Relaxed point defects in TiSn2O6 (P-421m)

Each is one defect in a periodic cell, named by the atoms that it adds and removes. Nearby atoms may have rearranged, and its site needn't be the most stable one. Unless it was free, the lattice is the bulk crystal's, which may come from another functional.

One O vacancy (O95Sn32Ti16, charge +2), loosely relaxed in r2SCAN:
143
Lattice="9.4101 0 0 0 9.4101 0 0 0 18.7537" pbc="T T T"
O 3.275 0.899 0.738
O 7.917 0.855 0.744
Ti 9.187 2.13 0.709
Ti 4.672 2.341 0.701
O 6.142 3.776 0.741
O 3.145 5.496 0.733
O 7.957 5.627 0.736
Ti 9.392 7.042 0.705
Ti 4.746 7.104 0.703
O 1.42 8.496 0.745
O 6.119 8.474 0.733
O 5.625 1.397 2.145
O 0.967 1.487 2.101
O 3.71 3.309 2.148
O 8.538 3.318 2.102
O 0.957 6.064 2.149
O 8.452 7.976 2.145
Ti 7.051 4.702 2.188
O 5.601 6.104 2.158
O 3.751 7.952 2.157
Ti 2.347 9.404 2.187
Ti 7 9.366 2.256
Ti 2.484 4.844 2.394
O 3.245 0.888 3.69
O 7.963 0.905 3.673
Sn 4.69 2.346 3.741
Sn 0.018 2.373 3.725
O 1.478 3.832 3.702
O 6.161 3.786 3.682
O 7.945 5.597 3.691
Sn 9.401 7.045 3.74
O 1.432 8.516 3.681
O 6.173 8.527 3.727
O 3.287 5.64 3.792
Sn 4.743 7.093 3.76
O 5.621 1.439 5.332
O 0.915 1.453 5.326
O 3.784 3.27 5.338
O 8.51 3.268 5.327
Sn 7.053 4.693 5.338
O 0.917 6.138 5.337
O 5.627 6.148 5.339
O 3.795 7.979 5.338
O 8.496 7.975 5.333
Sn 2.341 9.407 5.337
Sn 7.091 0.034 5.366
Sn 2.324 4.677 5.413
O 3.259 0.917 6.94
O 6.146 3.786 6.944
O 7.974 5.611 6.94
O 1.435 8.498 6.944
O 6.153 8.505 6.943
O 7.977 0.921 6.965
Sn 4.706 2.347 6.965
Sn 9.407 2.349 6.97
O 1.43 3.782 6.991
O 3.266 5.62 6.963
Sn 4.711 7.064 6.966
Sn 9.405 7.059 6.966
Sn 2.354 0.002 8.566
O 0.911 1.435 8.572
O 5.618 1.435 8.569
O 3.795 3.268 8.569
O 8.494 3.264 8.573
Sn 2.362 4.714 8.59
Sn 7.061 4.706 8.566
O 0.916 6.145 8.569
O 5.623 6.148 8.566
O 3.797 7.976 8.567
O 8.494 7.971 8.569
Sn 7.054 9.405 8.576
O 3.268 0.914 10.183
O 7.97 0.911 10.184
Sn 0 2.351 10.186
Sn 4.708 2.351 10.184
O 1.442 3.793 10.187
O 6.142 3.795 10.181
O 3.277 5.628 10.186
O 7.972 5.619 10.183
Sn 0 7.059 10.183
Sn 4.713 7.063 10.184
O 1.444 8.493 10.181
O 6.145 8.496 10.185
O 0.912 1.434 11.804
O 5.62 1.437 11.806
O 3.796 3.269 11.804
O 8.493 3.262 11.804
Sn 2.363 4.714 11.774
Sn 7.058 4.704 11.788
O 0.918 6.146 11.803
O 5.623 6.148 11.807
O 3.797 7.974 11.807
O 8.497 7.97 11.805
Sn 2.353 9.409 11.787
Sn 7.055 9.405 11.784
O 3.263 0.914 13.419
O 7.98 0.92 13.404
Sn 4.705 2.349 13.405
Sn 9.409 2.348 13.404
O 1.431 3.78 13.379
O 6.145 3.787 13.422
O 3.27 5.62 13.408
O 7.975 5.613 13.419
Sn 4.713 7.064 13.408
Sn 9.408 7.055 13.405
O 1.437 8.495 13.422
O 6.155 8.505 13.426
Sn 2.323 4.674 14.948
Sn 7.092 0.033 14.992
Sn 7.063 4.696 15.012
Sn 2.349 9.409 15.011
O 0.904 1.469 15.072
O 5.603 1.456 15.068
O 3.793 3.246 15.06
O 8.531 3.252 15.071
O 0.895 6.144 15.059
O 5.619 6.169 15.063
O 3.822 7.967 15.063
O 8.515 7.955 15.067
Ti 4.699 2.344 16.548
O 3.324 5.678 16.502
Ti 9.397 7.045 16.547
Ti 4.777 7.117 16.532
O 3.29 0.931 16.616
O 7.995 0.937 16.636
Ti 0.052 2.396 16.568
O 1.439 3.79 16.63
O 6.122 3.753 16.614
O 7.993 5.641 16.614
O 1.404 8.473 16.616
O 6.131 8.483 16.584
Ti 2.506 4.87 17.856
O 5.604 1.428 18.03
O 3.753 3.285 18.027
Ti 7.05 4.689 18.042
O 0.934 6.107 18.028
O 5.591 6.128 18.016
O 3.776 7.94 18.019
O 8.484 7.956 18.028
Ti 2.341 9.401 18.034
Ti 7.027 9.386 17.993
O 0.932 1.476 18.061
O 8.536 3.282 18.061

One O vacancy (O95Sn32Ti16), loosely relaxed in r2SCAN:
143
Lattice="9.4101 0 0 0 9.4101 0 0 0 18.7537" pbc="T T T"
O 3.287 0.915 0.738
O 7.999 0.941 0.734
Ti 4.709 2.345 0.715
O 1.474 3.826 0.738
O 6.149 3.801 0.743
O 7.973 5.639 0.738
O 3.305 5.656 0.666
Ti 0 7.055 0.716
Ti 4.821 7.174 0.703
O 1.449 8.5 0.743
O 6.171 8.524 0.745
Ti 0.021 2.373 0.753
Ti 2.519 4.866 2.048
Ti 2.358 0.006 2.19
O 5.667 1.44 2.152
O 0.982 1.464 2.153
O 3.737 3.299 2.17
O 8.523 3.334 2.153
Ti 7.064 4.71 2.19
O 0.947 6.09 2.169
O 5.644 6.131 2.152
O 3.779 7.996 2.152
O 8.497 8.019 2.152
Ti 7.182 0.121 2.271
O 3.253 0.9 3.71
O 8.04 0.982 3.705
Sn 4.713 2.351 3.739
O 6.154 3.813 3.691
O 3.219 5.572 3.687
O 7.958 5.605 3.711
Sn 4.724 7.077 3.734
Sn 9.408 7.066 3.739
O 1.461 8.506 3.691
O 6.189 8.542 3.697
Sn 0.244 2.597 3.802
Sn 7.076 0.018 5.334
O 5.632 1.446 5.345
O 3.776 3.236 5.336
Sn 2.227 4.58 5.258
Sn 7.043 4.694 5.338
O 0.883 6.129 5.336
O 5.61 6.138 5.326
O 3.786 7.963 5.327
O 8.503 7.985 5.345
Sn 2.342 9.395 5.338
O 0.893 1.394 5.392
O 8.452 3.245 5.392
O 3.215 5.568 6.88
Sn 4.665 7.017 6.943
O 6.121 8.473 6.937
O 3.264 0.888 6.958
O 7.946 0.888 6.978
Sn 4.691 2.337 6.962
Sn 9.377 2.319 6.986
O 1.402 3.754 6.982
O 6.113 3.794 6.955
O 7.946 5.616 6.958
Sn 9.395 7.044 6.962
O 1.441 8.465 6.955
Sn 2.344 4.696 8.544
O 0.893 1.409 8.589
O 5.603 1.426 8.575
O 8.466 3.245 8.589
O 3.78 3.252 8.573
Sn 7.036 4.693 8.568
O 0.9 6.133 8.572
O 5.587 6.123 8.564
O 3.771 7.94 8.564
O 8.483 7.956 8.576
Sn 2.34 9.389 8.568
Sn 7.021 9.373 8.567
O 3.257 0.895 10.181
O 7.952 0.894 10.179
Sn 4.69 2.341 10.188
Sn 9.394 2.336 10.194
O 1.425 3.778 10.172
O 6.126 3.785 10.188
O 3.249 5.601 10.174
O 7.953 5.61 10.181
Sn 4.685 7.037 10.184
Sn 9.398 7.043 10.188
O 1.432 8.479 10.188
O 6.124 8.476 10.189
O 0.903 1.429 11.808
O 5.61 1.432 11.802
O 3.781 3.254 11.802
O 8.487 3.255 11.808
Sn 2.335 4.687 11.779
Sn 7.048 4.697 11.793
O 0.902 6.134 11.802
O 5.608 6.135 11.8
O 3.783 7.96 11.8
O 8.49 7.963 11.802
Sn 2.344 9.4 11.793
Sn 7.05 9.402 11.791
O 3.263 0.909 13.408
O 7.963 0.905 13.412
Sn 4.702 2.347 13.417
Sn 9.403 2.346 13.426
O 1.434 3.786 13.408
O 6.137 3.789 13.413
O 3.262 5.615 13.39
O 7.967 5.615 13.408
Sn 4.701 7.053 13.415
Sn 9.404 7.055 13.417
O 1.437 8.49 13.413
O 6.138 8.49 13.407
Sn 2.353 0 15.014
Sn 2.361 4.714 14.992
Sn 7.058 4.705 15.014
Sn 7.045 9.398 15.012
O 0.897 1.449 15.056
O 5.606 1.455 15.053
O 8.506 3.249 15.056
O 3.809 3.255 15.051
O 0.902 6.161 15.05
O 5.605 6.161 15.051
O 3.809 7.957 15.051
O 8.512 7.958 15.054
O 3.299 0.94 16.602
O 7.997 0.939 16.598
Ti 9.367 2.309 16.581
Ti 4.706 2.355 16.565
O 1.417 3.769 16.575
O 6.121 3.773 16.609
O 3.295 5.647 16.593
O 7.999 5.651 16.602
Ti 4.683 7.035 16.572
Ti 0.003 7.057 16.565
O 1.42 8.473 16.609
O 6.133 8.485 16.616
Ti 2.351 0.011 18.036
O 0.93 1.451 18.013
O 5.627 1.451 18.028
O 3.789 3.263 18.014
O 8.509 3.283 18.013
Ti 2.297 4.644 17.975
Ti 7.069 4.703 18.036
O 0.911 6.141 18.015
O 5.639 6.164 18.015
O 3.812 7.99 18.016
O 8.508 7.98 18.027
Ti 7.056 9.397 18.05

One O vacancy (O95Sn32Ti16, charge +1, atomic moments summing to 0.7 μB), loosely relaxed in r2SCAN:
143
Lattice="9.4101 0 0 0 9.4101 0 0 0 18.7537" pbc="T T T"
O 3.273 0.91 0.741
O 7.984 0.926 0.748
Ti 0.042 2.408 0.713
Ti 4.713 2.356 0.707
O 1.474 3.827 0.73
O 6.143 3.792 0.744
O 7.97 5.626 0.74
O 3.308 5.657 0.664
Ti 0.01 7.058 0.709
Ti 4.79 7.153 0.685
O 1.439 8.495 0.744
O 6.158 8.51 0.739
Ti 2.503 4.85 2.022
O 5.645 1.418 2.142
O 8.475 7.997 2.142
Ti 2.371 0.005 2.184
Ti 7.08 0.019 2.193
O 0.978 1.47 2.165
O 3.728 3.299 2.169
O 8.528 3.33 2.165
Ti 7.053 4.734 2.183
O 0.948 6.081 2.168
O 5.624 6.112 2.153
O 3.76 7.974 2.151
O 3.27 0.88 3.7
O 7.957 0.898 3.71
Sn 4.711 2.348 3.73
O 6.167 3.794 3.695
O 3.196 5.549 3.691
O 7.939 5.621 3.701
Sn 4.701 7.054 3.734
Sn 9.406 7.064 3.731
O 1.441 8.519 3.696
O 6.156 8.508 3.694
Sn 9.395 2.336 3.752
O 5.617 1.436 5.337
O 0.938 1.455 5.346
O 3.759 3.238 5.325
O 8.514 3.289 5.347
Sn 7.047 4.706 5.329
O 0.886 6.111 5.325
O 5.586 6.123 5.332
O 3.771 7.938 5.333
O 8.494 7.969 5.338
Sn 2.354 9.398 5.329
Sn 7.036 9.388 5.337
Sn 2.336 4.688 5.354
O 3.265 0.891 6.947
O 7.963 0.905 6.936
O 6.133 3.782 6.937
O 3.251 5.602 6.94
O 7.95 5.616 6.947
O 1.43 8.484 6.937
O 6.132 8.484 6.948
Sn 4.697 2.336 6.957
Sn 9.402 2.343 6.967
O 1.43 3.781 6.972
Sn 4.693 7.044 6.96
Sn 9.394 7.048 6.958
O 0.903 1.426 8.569
O 5.615 1.433 8.565
O 3.79 3.259 8.565
O 8.485 3.255 8.569
Sn 2.348 4.699 8.575
Sn 7.044 4.693 8.561
O 0.908 6.141 8.564
O 5.604 6.131 8.565
O 3.78 7.956 8.565
O 8.492 7.967 8.565
Sn 2.341 9.395 8.561
Sn 7.054 9.405 8.562
O 3.259 0.905 10.172
O 7.966 0.907 10.175
Sn 4.7 2.343 10.184
Sn 9.403 2.344 10.187
O 1.432 3.783 10.179
O 6.138 3.785 10.18
O 3.261 5.613 10.179
O 7.964 5.61 10.172
Sn 4.703 7.054 10.182
Sn 9.402 7.05 10.183
O 1.434 8.489 10.18
O 6.141 8.493 10.175
O 0.909 1.435 11.801
O 5.616 1.434 11.799
O 3.788 3.26 11.798
O 8.494 3.26 11.801
Sn 2.345 4.696 11.782
Sn 7.056 4.701 11.788
O 0.909 6.139 11.798
O 5.619 6.143 11.796
O 3.792 7.97 11.796
O 8.494 7.967 11.798
Sn 2.35 9.407 11.788
Sn 7.057 9.408 11.786
O 3.265 0.913 13.409
O 7.968 0.908 13.413
Sn 4.706 2.349 13.411
Sn 9.407 2.348 13.413
O 1.438 3.789 13.406
O 6.142 3.791 13.41
O 3.271 5.622 13.389
O 7.972 5.616 13.408
Sn 4.708 7.059 13.407
Sn 9.408 7.057 13.411
O 1.44 8.493 13.41
O 6.142 8.493 13.402
Sn 2.368 4.719 14.98
Sn 7.058 4.704 15.008
Sn 2.355 9.407 15.009
Sn 7.045 9.397 15.004
O 0.897 1.451 15.056
O 5.605 1.453 15.054
O 8.511 3.247 15.056
O 3.81 3.255 15.052
O 0.904 6.161 15.051
O 5.607 6.164 15.052
O 3.813 7.957 15.051
O 8.512 7.957 15.055
O 3.295 0.938 16.604
O 7.999 0.94 16.597
Ti 4.705 2.349 16.558
Ti 9.39 2.329 16.554
O 1.418 3.769 16.572
O 6.124 3.77 16.608
O 3.295 5.646 16.592
O 7.998 5.646 16.603
Ti 4.712 7.061 16.555
Ti 9.408 7.056 16.557
O 1.418 8.475 16.609
O 6.129 8.481 16.615
Ti 2.319 4.666 17.946
Ti 2.346 0.006 18.031
Ti 7.093 0.022 18.03
O 5.628 1.448 18.027
O 0.926 1.453 18.017
O 3.785 3.263 18.012
O 8.511 3.278 18.016
Ti 7.058 4.705 18.031
O 0.912 6.137 18.013
O 5.635 6.158 18.017
O 3.806 7.985 18.017
O 8.506 7.979 18.026
